Relaxed surfaces of ZrTa5C5 (C2/m)

Miller indices refer to the conventional cell with roughly a = 10.0 Å, b = 4.5 Å, c = 6.3 Å, beta = 108.4°. A slab's termination, or an adsorbate's site, needn't be the most stable one. Unless it was free, the lattice is the bulk crystal's, which may come from another functional.

A (010) slab (20 C, 20 Ta and 4 Zr atoms), relaxed in RPBE:
44
Lattice="6.3477 0 0 3.199 9.5295 0 0 0 21.8219" pbc="T T F"
C 4.74 1.693 7.384
C 1.6 4.765 7.353
C 4.806 7.837 7.384
Zr 0 0 7.504
C 1.63 1.638 7.481
C 7.917 7.892 7.481
Ta 3.174 0 7.662
Ta 3.132 3.109 7.679
Ta 6.431 3.11 7.654
Ta 3.116 6.419 7.654
Ta 6.415 6.421 7.679
C 0 0 9.727
Ta 1.606 1.579 9.816
Ta 4.775 1.576 9.814
C 6.339 3.112 9.769
C 3.213 3.155 9.788
Zr 1.6 4.765 9.825
Ta 4.773 4.765 9.767
C 3.208 6.418 9.769
C 6.334 6.375 9.788
Ta 4.772 7.954 9.814
Ta 7.94 7.95 9.816
Zr 0 0 11.997
C 4.734 1.61 12.033
Ta 3.173 3.189 12.008
Ta 6.341 3.185 12.006
Ta 3.206 6.344 12.006
Ta 6.374 6.34 12.008
C 4.813 7.92 12.033
Ta 3.174 0 12.055
C 1.608 1.653 12.053
C 1.6 4.765 12.094
C 7.938 7.877 12.053
Ta 4.815 1.656 14.143
Ta 4.732 7.873 14.143
Ta 1.516 1.654 14.168
Ta 4.773 4.765 14.16
Ta 8.03 7.875 14.168
C 6.318 3.127 14.341
Zr 1.6 4.765 14.318
C 3.229 6.403 14.341
C 3.207 3.072 14.437
C 6.34 6.457 14.437
C 0 0 14.468

A (010) slab with N added as an adsorbate (20 C, 1 N, 20 Ta and 4 Zr atoms), relaxed in RPBE with the first 22 atoms held:
45
Lattice="6.3477 0 0 -3.1486 9.5295 0 0 0 21.8219" pbc="T T F"
C 4.74 1.693 6.134
C 1.6 4.765 6.103
C -1.541 7.837 6.134
C 1.63 1.638 6.231
C 1.569 7.892 6.231
Zr 0 0 6.254
Ta 3.174 0 6.412
Ta 0.083 3.11 6.404
Ta 3.132 3.109 6.429
Ta 0.067 6.421 6.429
Ta 3.116 6.419 6.404
C 0 0 8.477
C -0.009 3.112 8.519
C 3.213 3.155 8.538
Ta -1.574 4.765 8.517
C -0.014 6.375 8.538
C 3.208 6.418 8.519
Ta 1.606 1.579 8.566
Ta 4.775 1.576 8.564
Zr 1.6 4.765 8.575
Ta -1.576 7.954 8.564
Ta 1.593 7.95 8.566
Zr 0 0 10.728
Ta 3.178 3.212 10.748
Ta 0.02 6.317 10.748
Ta 3.174 0 10.79
C 1.616 1.646 10.807
C 4.735 1.609 10.774
Ta -0.005 3.191 10.767
Ta 3.204 6.339 10.767
C -1.536 7.92 10.774
C 1.583 7.883 10.807
C 1.599 4.765 10.857
Ta 1.573 1.602 12.9
Ta 4.768 1.616 12.863
Ta -1.574 4.765 12.918
Ta -1.569 7.913 12.864
Ta 1.626 7.926 12.9
N 3.174 0 13.013
C -0.029 3.13 13.113
Zr 1.599 4.764 13.077
C 3.228 6.399 13.113
C 0 0 13.17
C 3.218 3.118 13.154
C -0.019 6.411 13.155

A (010) slab with H added as an adsorbate (20 C, 1 H, 20 Ta and 4 Zr atoms), relaxed in RPBE with the first 22 atoms held:
45
Lattice="6.3477 0 0 -3.1486 9.5295 0 0 0 21.8219" pbc="T T F"
C 4.74 1.693 6.134
C 1.6 4.765 6.103
C -1.541 7.837 6.134
C 1.63 1.638 6.231
C 1.569 7.892 6.231
Zr 0 0 6.254
Ta 3.174 0 6.412
Ta 0.083 3.11 6.404
Ta 3.132 3.109 6.429
Ta 0.067 6.421 6.429
Ta 3.116 6.419 6.404
C 0 0 8.477
C -0.009 3.112 8.519
C 3.213 3.155 8.538
Ta -1.574 4.765 8.517
C -0.014 6.375 8.538
C 3.208 6.418 8.519
Ta 1.606 1.579 8.566
Ta 4.775 1.576 8.564
Zr 1.6 4.765 8.575
Ta -1.576 7.954 8.564
Ta 1.593 7.95 8.566
Zr 6.343 -0.001 10.749
Ta 3.187 0.004 10.776
C 4.733 1.61 10.799
C 1.609 1.651 10.803
Ta -0.014 3.186 10.76
Ta 3.188 3.193 10.762
Ta 3.194 6.345 10.753
Ta 0.042 6.353 10.753
C -1.538 7.918 10.78
C 1.587 7.881 10.815
C 1.595 4.765 10.851
Ta 4.787 1.575 12.936
Ta 1.508 1.671 12.909
Ta 4.767 4.716 12.913
Ta -1.637 7.843 12.878
Ta 1.635 7.953 12.957
C -0.046 3.122 13.092
Zr 1.598 4.782 13.067
C 3.207 6.406 13.082
C 0.128 0 13.163
C 3.205 3.076 13.193
C -0.018 6.452 13.174
H 0.91 9.527 13.973

A (010) slab with H added as an adsorbate (20 C, 1 H, 20 Ta and 4 Zr atoms), relaxed in RPBE with the first 22 atoms held:
45
Lattice="6.3477 0 0 -3.1486 9.5295 0 0 0 21.8219" pbc="T T F"
C 4.74 1.693 6.134
C 1.6 4.765 6.103
C -1.541 7.837 6.134
C 1.63 1.638 6.231
C 1.569 7.892 6.231
Zr 0 0 6.254
Ta 3.174 0 6.412
Ta 0.083 3.11 6.404
Ta 3.132 3.109 6.429
Ta 0.067 6.421 6.429
Ta 3.116 6.419 6.404
C 0 0 8.477
C -0.009 3.112 8.519
C 3.213 3.155 8.538
Ta -1.574 4.765 8.517
C -0.014 6.375 8.538
C 3.208 6.418 8.519
Ta 1.606 1.579 8.566
Ta 4.775 1.576 8.564
Zr 1.6 4.765 8.575
Ta -1.576 7.954 8.564
Ta 1.593 7.95 8.566
Zr 0 0 10.745
Ta 3.174 0 10.794
C 4.736 1.614 10.784
C 1.609 1.655 10.805
Ta -0.006 3.191 10.753
Ta 3.175 3.195 10.755
C 1.6 4.765 10.85
Ta 0.024 6.334 10.755
Ta 3.205 6.338 10.753
C -1.537 7.916 10.784
C 1.59 7.875 10.805
H 3.174 0.001 12.836
Ta 1.52 1.652 12.921
Ta 4.823 1.659 12.891
Ta -1.574 4.765 12.928
Ta -1.624 7.871 12.891
Ta 1.679 7.878 12.921
C -0.026 3.132 13.093
Zr 1.6 4.765 13.069
C 3.225 6.397 13.093
C 0 0 13.214
C 3.213 3.081 13.182
C -0.014 6.448 13.182

A (010) slab with OH added as an adsorbate (20 C, 1 H, 1 O, 20 Ta and 4 Zr atoms), relaxed in RPBE with the first 22 atoms held:
46
Lattice="6.3477 0 0 -3.1486 9.5295 0 0 0 21.8219" pbc="T T F"
C 4.74 1.693 6.134
C 1.6 4.765 6.103
C -1.541 7.837 6.134
C 1.63 1.638 6.231
C 1.569 7.892 6.231
Zr 0 0 6.254
Ta 3.174 0 6.412
Ta 0.083 3.11 6.404
Ta 3.132 3.109 6.429
Ta 0.067 6.421 6.429
Ta 3.116 6.419 6.404
C 0 0 8.477
C -0.009 3.112 8.519
C 3.213 3.155 8.538
Ta -1.574 4.765 8.517
C -0.014 6.375 8.538
C 3.208 6.418 8.519
Ta 1.606 1.579 8.566
Ta 4.775 1.576 8.564
Zr 1.6 4.765 8.575
Ta -1.576 7.954 8.564
Ta 1.593 7.95 8.566
Ta 0.017 6.335 10.744
Ta 3.2 6.344 10.749
Zr 0.011 0.023 10.756
C 1.617 1.647 10.826
C 4.737 1.618 10.781
Ta 0.025 3.168 10.762
Ta 3.148 3.167 10.759
C 1.602 4.767 10.841
C -1.539 7.926 10.778
C 1.585 7.888 10.793
Ta 3.147 0.029 10.851
Ta 4.837 1.688 12.883
Ta -1.563 4.779 12.898
Ta -1.629 7.856 12.877
Ta 1.676 7.872 12.896
C -0.018 3.137 13.106
C 3.245 3.123 13.143
Zr 1.605 4.763 13.063
C 3.228 6.393 13.074
Ta 1.549 1.64 13.163
C -0.013 6.462 13.2
C 3.134 9.505 13.193
O 1.953 1.222 15.063
H 1.346 0.617 15.516

A (010) slab with OH added as an adsorbate (20 C, 1 H, 1 O, 20 Ta and 4 Zr atoms), relaxed in RPBE with the first 22 atoms held:
46
Lattice="6.3477 0 0 -3.1486 9.5295 0 0 0 21.8219" pbc="T T F"
C 4.74 1.693 6.134
C 1.6 4.765 6.103
C -1.541 7.837 6.134
C 1.63 1.638 6.231
C 1.569 7.892 6.231
Zr 0 0 6.254
Ta 3.174 0 6.412
Ta 0.083 3.11 6.404
Ta 3.132 3.109 6.429
Ta 0.067 6.421 6.429
Ta 3.116 6.419 6.404
C 0 0 8.477
C -0.009 3.112 8.519
C 3.213 3.155 8.538
Ta -1.574 4.765 8.517
C -0.014 6.375 8.538
C 3.208 6.418 8.519
Ta 1.606 1.579 8.566
Ta 4.775 1.576 8.564
Zr 1.6 4.765 8.575
Ta -1.576 7.954 8.564
Ta 1.593 7.95 8.566
Zr 0.008 0.001 10.756
C 1.611 1.65 10.815
C 4.735 1.609 10.771
Ta 0.009 3.181 10.752
Ta 3.152 3.178 10.751
C 1.603 4.767 10.847
Ta 0.007 6.331 10.76
Ta 3.218 6.346 10.759
C -1.535 7.916 10.801
C 1.588 7.878 10.794
Ta 0.002 9.527 10.807
Ta 4.827 1.688 12.862
Ta -1.562 4.807 12.904
Ta 1.686 7.851 12.892
Ta 1.57 1.594 12.976
Ta -1.577 7.937 12.956
C 0 3.115 13.083
Zr 1.607 4.75 13.063
C 3.254 6.411 13.09
C 3.028 9.525 13.131
C 3.22 3.082 13.18
C -0.002 6.447 13.199
O 2.202 0.012 14.444
H 1.531 0.005 15.153

A (010) slab with F added as an adsorbate (20 C, 1 F, 20 Ta and 4 Zr atoms), relaxed in r2SCAN with the first 22 atoms held:
45
Lattice="6.2989 0 0 -3.1258 9.4599 0 0 0 21.7774" pbc="T T F"
C 4.704 1.685 6.14
C 1.587 4.73 6.114
C -1.531 7.775 6.14
Zr 0 0 6.242
C 1.617 1.631 6.238
C 1.556 7.829 6.238
Ta 3.149 0 6.417
Ta 0.081 3.089 6.407
Ta 3.108 3.089 6.429
Ta 0.065 6.371 6.429
Ta 3.092 6.371 6.407
C 0 0 8.458
Ta 4.731 1.555 8.549
C -0.009 3.083 8.502
C 3.188 3.131 8.522
Ta -1.563 4.73 8.508
C -0.015 6.329 8.522
C 3.182 6.377 8.502
Ta -1.558 7.904 8.549
Ta 1.601 1.563 8.554
Zr 1.587 4.73 8.561
Ta 1.572 7.897 8.554
Zr 0 0 10.713
C 4.698 1.614 10.749
Ta 0.008 3.155 10.723
Ta 3.14 3.161 10.722
Ta 0.033 6.299 10.722
Ta 3.165 6.304 10.723
C -1.525 7.846 10.749
Ta 3.149 0 10.773
C 1.597 1.65 10.756
C 1.587 4.73 10.82
C 1.576 7.81 10.756
Ta 4.779 1.648 12.845
Ta -1.606 7.812 12.845
Ta 1.512 1.631 12.867
Ta 1.661 7.829 12.867
C -0.021 3.093 13.031
Zr 1.587 4.73 13.036
C 3.193 6.367 13.031
C 3.169 3.028 13.141
C 0.004 6.432 13.141
C 0 0 13.164
Ta -1.563 4.73 13.214
F -1.563 4.73 15.112

A (010) slab with F added as an adsorbate (20 C, 1 F, 20 Ta and 4 Zr atoms), relaxed in r2SCAN with the first 22 atoms held:
45
Lattice="6.2989 0 0 -3.1258 9.4599 0 0 0 21.7774" pbc="T T F"
C 4.704 1.685 6.14
C 1.587 4.73 6.114
C -1.531 7.775 6.14
Zr 0 0 6.242
C 1.617 1.631 6.238
C 1.556 7.829 6.238
Ta 3.149 0 6.417
Ta 0.081 3.089 6.407
Ta 3.108 3.089 6.429
Ta 0.065 6.371 6.429
Ta 3.092 6.371 6.407
C 0 0 8.458
Ta 4.731 1.555 8.549
C -0.009 3.083 8.502
C 3.188 3.131 8.522
Ta -1.563 4.73 8.508
C -0.015 6.329 8.522
C 3.182 6.377 8.502
Ta -1.558 7.904 8.549
Ta 1.601 1.563 8.554
Zr 1.587 4.73 8.561
Ta 1.572 7.897 8.554
Zr 6.29 0 10.72
Ta -0.028 3.165 10.729
Ta 3.172 3.185 10.732
Ta 0.039 6.299 10.722
Ta 3.17 6.298 10.722
C -1.527 7.862 10.742
Ta 3.172 0.004 10.772
C 1.596 1.644 10.765
C 4.696 1.604 10.774
C 1.58 4.729 10.824
C 1.574 7.816 10.788
Ta 1.498 1.665 12.843
Ta -1.619 7.788 12.815
Ta 4.739 1.574 12.909
Ta 4.72 4.685 12.854
Ta 1.615 7.886 12.926
C -0.058 3.09 13.038
Zr 1.576 4.747 13.033
C 3.17 6.377 13.028
C 0.158 0.005 13.066
C -0.022 6.413 13.134
C 3.172 3.05 13.152
F 1.009 9.453 14.31

A (010) slab with F added as an adsorbate (20 C, 1 F, 20 Ta and 4 Zr atoms), relaxed in r2SCAN with the first 22 atoms held:
45
Lattice="6.2989 0 0 -3.1258 9.4599 0 0 0 21.7774" pbc="T T F"
C 4.704 1.685 6.14
C 1.587 4.73 6.114
C -1.531 7.775 6.14
Zr 0 0 6.242
C 1.617 1.631 6.238
C 1.556 7.829 6.238
Ta 3.149 0 6.417
Ta 0.081 3.089 6.407
Ta 3.108 3.089 6.429
Ta 0.065 6.371 6.429
Ta 3.092 6.371 6.407
C 0 0 8.458
Ta 4.731 1.555 8.549
C -0.009 3.083 8.502
C 3.188 3.131 8.522
Ta -1.563 4.73 8.508
C -0.015 6.329 8.522
C 3.182 6.377 8.502
Ta -1.558 7.904 8.549
Ta 1.601 1.563 8.554
Zr 1.587 4.73 8.561
Ta 1.572 7.897 8.554
Zr 0 0 10.712
Ta 0.005 3.186 10.737
Ta 3.138 3.184 10.745
Ta 0.035 6.276 10.745
Ta 3.168 6.274 10.737
Ta 3.149 0 10.768
C 1.596 1.644 10.769
C 4.7 1.607 10.755
C 1.587 4.73 10.828
C 1.577 7.815 10.769
C -1.527 7.853 10.755
Ta 4.779 1.648 12.839
Ta -1.563 4.73 12.841
Ta -1.607 7.812 12.839
Ta 1.503 1.649 12.865
Ta 1.669 7.81 12.865
C -0.032 3.097 13.03
C 3.205 6.362 13.03
C 3.186 3.037 13.114
C -0.014 6.422 13.114
C 0 0 13.155
Zr 1.586 4.729 13.405
F 1.586 4.728 15.337
